Relaxed crystal structures

Ni2CdB2 (Cmmm), relaxed in r2SCAN:
{"group": "Cmmm", "cell": {"a": 2.973, "b": 12.072, "c": 2.856}, "sites": [["Cd", "2a", 0, 0, 0], ["B", "4i", 0, 0.2113, 0], ["Ni", "4j", 0, 0.339, 0.5]]}

Ni3CdB (Pm-3m), relaxed in r2SCAN:
{"group": "Pm-3m", "cell": {"a": 3.866}, "sites": [["Cd", "1a", 0, 0, 0], ["B", "1b", 0.5, 0.5, 0.5], ["Ni", "3c", 0, 0.5, 0.5]]}

Ni3InC (Pm-3m), no spin, relaxed in r2SCAN:
{"group": "Pm-3m", "cell": {"a": 3.837}, "sites": [["In", "1a", 0, 0, 0], ["C", "1b", 0.5, 0.5, 0.5], ["Ni", "3c", 0, 0.5, 0.5]]}

TiNi2Cd (Fm-3m), relaxed in r2SCAN:
{"group": "Fm-3m", "cell": {"a": 6.036}, "sites": [["Cd", "4a", 0, 0, 0], ["Ti", "4b", 0.5, 0.5, 0.5], ["Ni", "8c", 0.25, 0.25, 0.25]]}

Ni2Be2Cd (I4/mmm), relaxed in r2SCAN:
{"group": "I4/mmm", "cell": {"a": 3.335, "c": 10.698}, "sites": [["Cd", "2a", 0, 0, 0], ["Be", "4d", 0, 0.5, 0.25], ["Ni", "4e", 0, 0, 0.385]]}

Ni2Be2Cd (I4/mmm), no spin, relaxed in r2SCAN:
{"group": "I4/mmm", "cell": {"a": 2.717, "c": 14.886}, "sites": [["Cd", "2a", 0, 0, 0], ["Be", "4e", 0, 0, 0.2098], ["Ni", "4e", 0, 0, 0.3671]]}
